Relaxed crystal structures

NiRh7S12 (P1), relaxed in r2SCAN:
{"group": "P1", "cell": {"a": 8.478, "b": 6.002, "c": 6.147, "alpha": 90.21, "beta": 90.17, "gamma": 89.83}, "sites": [["Ni", "1a", 0.1058, 0.2506, 0.0298], ["Rh", "1a", 0.3917, 0.2491, 0.532], ["Rh", "1a", 0.8951, 0.2495, 0.4662], ["Rh", "1a", 0.6066, 0.2491, 0.967], ["Rh", "1a", 0.895, 0.7458, 0.9701], ["Rh", "1a", 0.606, 0.7517, 0.4677], ["Rh", "1a", 0.1057, 0.7483, 0.5351], ["Rh", "1a", 0.392, 0.7527, 0.0324], ["S", "1a", 0.1506, 0.3913, 0.3886], ["S", "1a", 0.3442, 0.11, 0.8922], ["S", "1a", 0.8505, 0.386, 0.1024], ["S", "1a", 0.6519, 0.109, 0.6062], ["S", "1a", 0.8487, 0.6082, 0.6064], ["S", "1a", 0.6518, 0.8909, 0.1069], ["S", "1a", 0.1519, 0.6051, 0.8936], ["S", "1a", 0.3475, 0.891, 0.3936], ["S", "1a", 0.0038, 0.9509, 0.2507], ["S", "1a", 0.4993, 0.5488, 0.7499], ["S", "1a", 0.0007, 0.0482, 0.7546], ["S", "1a", 0.4995, 0.4525, 0.2502]]}

VCrRh2 (I4/mmm), relaxed in r2SCAN:
{"group": "I4/mmm", "cell": {"a": 3.862, "c": 7.246}, "sites": [["V", "2a", 0, 0, 0], ["Cr", "2b", 0, 0, 0.5], ["Rh", "4d", 0, 0.5, 0.25]]}

CoRhSi (Cmcm), relaxed in r2SCAN:
{"group": "Cmcm", "cell": {"a": 3.736, "b": 8.215, "c": 4.745}, "sites": [["Co", "4a", 0, 0, 0], ["Rh", "4c", 0, 0.297, 0.25], ["Si", "4c", 0, 0.6064, 0.25]]}

FeCo3Rh4Si4 (Pm), relaxed in r2SCAN:
{"group": "Pm", "cell": {"a": 5.712, "b": 3.671, "c": 6.973, "beta": 91.3}, "sites": [["Fe", "1a", 0.1449, 0, 0.5607], ["Co", "1a", 0.6551, 0, 0.9488], ["Co", "1b", 0.8829, 0.5, 0.4525], ["Co", "1b", 0.3738, 0.5, 0.0607], ["Rh", "1a", 0.0393, 0, 0.1802], ["Rh", "1a", 0.5386, 0, 0.3331], ["Rh", "1b", 0.9842, 0.5, 0.8327], ["Rh", "1b", 0.4722, 0.5, 0.6791], ["Si", "1a", 0.7496, 0, 0.6366], ["Si", "1a", 0.2647, 0, 0.8886], ["Si", "1b", 0.2644, 0.5, 0.3651], ["Si", "1b", 0.7587, 0.5, 0.1315]]}

FeCo3Rh4Si4 (Pm), relaxed in PBEsol:
{"group": "Pm", "cell": {"a": 5.384, "b": 3.746, "c": 6.981, "beta": 89.77}, "sites": [["Fe", "1a", 0.1449, 0, 0.5607], ["Co", "1a", 0.6468, 0, 0.9355], ["Co", "1b", 0.836, 0.5, 0.4354], ["Co", "1b", 0.335, 0.5, 0.0607], ["Rh", "1a", 0.0217, 0, 0.1957], ["Rh", "1a", 0.5218, 0, 0.302], ["Rh", "1b", 0.9613, 0.5, 0.7999], ["Rh", "1b", 0.4573, 0.5, 0.6938], ["Si", "1a", 0.7282, 0, 0.6118], ["Si", "1a", 0.2337, 0, 0.887], ["Si", "1b", 0.2492, 0.5, 0.3817], ["Si", "1b", 0.7483, 0.5, 0.1111]]}

Co3Rh4ZnAl4 (P4/mmm), relaxed in r2SCAN:
{"group": "P4/mmm", "cell": {"a": 2.938, "c": 17.613}, "sites": [["Zn", "1a", 0, 0, 0], ["Rh", "2h", 0.5, 0.5, 0.0888], ["Al", "2g", 0, 0, 0.1701], ["Rh", "2h", 0.5, 0.5, 0.2582], ["Al", "2g", 0, 0, 0.3435], ["Co", "2h", 0.5, 0.5, 0.4255], ["Co", "1b", 0, 0, 0.5]]}

Co4Rh7Zn2Ga6Ge (P4/mmm), relaxed in r2SCAN:
{"group": "P4/mmm", "cell": {"a": 2.981, "c": 29.375}, "sites": [["Ge", "1a", 0, 0, 0], ["Rh", "2h", 0.5, 0.5, 0.0495], ["Zn", "2g", 0, 0, 0.1047], ["Co", "2h", 0.5, 0.5, 0.1528], ["Co", "2g", 0, 0, 0.1942], ["Ga", "2h", 0.5, 0.5, 0.2419], ["Rh", "2g", 0, 0, 0.2944], ["Ga", "2h", 0.5, 0.5, 0.3452], ["Rh", "2g", 0, 0, 0.3973], ["Ga", "2h", 0.5, 0.5, 0.4485], ["Rh", "1b", 0, 0, 0.5]]}

Co12Rh13H7 (R-3m), relaxed in r2SCAN:
{"group": "R-3m", "cell": {"a": 13.289, "c": 6.49}, "sites": [["Rh", "3a", 0, 0, 0], ["Co", "18f", 0.2027, 0, 0], ["Co", "18f", 0.3898, 0, 0], ["Rh", "18h", 0.1978, 0.8022, 0.0016], ["Rh", "18h", 0.4033, 0.5967, -0.0094], ["H", "3b", 0, 0, 0.5], ["H", "18h", 0.1996, 0.8004, 0.4974]]}

Co5Rh4Be3 (P4/mmm), relaxed in r2SCAN:
{"group": "P4/mmm", "cell": {"a": 2.789, "c": 17.067}, "sites": [["Be", "1a", 0, 0, 0], ["Rh", "2h", 0.5, 0.5, 0.0802], ["Be", "2g", 0, 0, 0.1574], ["Rh", "2h", 0.5, 0.5, 0.2414], ["Co", "2g", 0, 0, 0.3361], ["Co", "2h", 0.5, 0.5, 0.4173], ["Co", "1b", 0, 0, 0.5]]}

Co4Rh5Be3 (P4/mmm), relaxed in r2SCAN:
{"group": "P4/mmm", "cell": {"a": 2.802, "c": 17.404}, "sites": [["Be", "1a", 0, 0, 0], ["Rh", "2h", 0.5, 0.5, 0.0785], ["Be", "2g", 0, 0, 0.1541], ["Rh", "2h", 0.5, 0.5, 0.236], ["Co", "2g", 0, 0, 0.329], ["Co", "2h", 0.5, 0.5, 0.4056], ["Rh", "1b", 0, 0, 0.5]]}

Co4Rh4IrBe3 (P4/mmm), relaxed in r2SCAN:
{"group": "P4/mmm", "cell": {"a": 2.797, "c": 17.513}, "sites": [["Be", "1a", 0, 0, 0], ["Rh", "2h", 0.5, 0.5, 0.0779], ["Be", "2g", 0, 0, 0.1536], ["Rh", "2h", 0.5, 0.5, 0.2348], ["Co", "2g", 0, 0, 0.3276], ["Co", "2h", 0.5, 0.5, 0.4044], ["Ir", "1b", 0, 0, 0.5]]}

Co4Rh5Be3 (P4/mmm), relaxed in PBEsol:
{"group": "P4/mmm", "cell": {"a": 2.709, "c": 18.109}, "sites": [["Be", "1a", 0, 0, 0], ["Rh", "2h", 0.5, 0.5, 0.0763], ["Be", "2g", 0, 0, 0.1519], ["Rh", "2h", 0.5, 0.5, 0.23], ["Co", "2g", 0, 0, 0.3229], ["Co", "2h", 0.5, 0.5, 0.4053], ["Rh", "1b", 0, 0, 0.5]]}
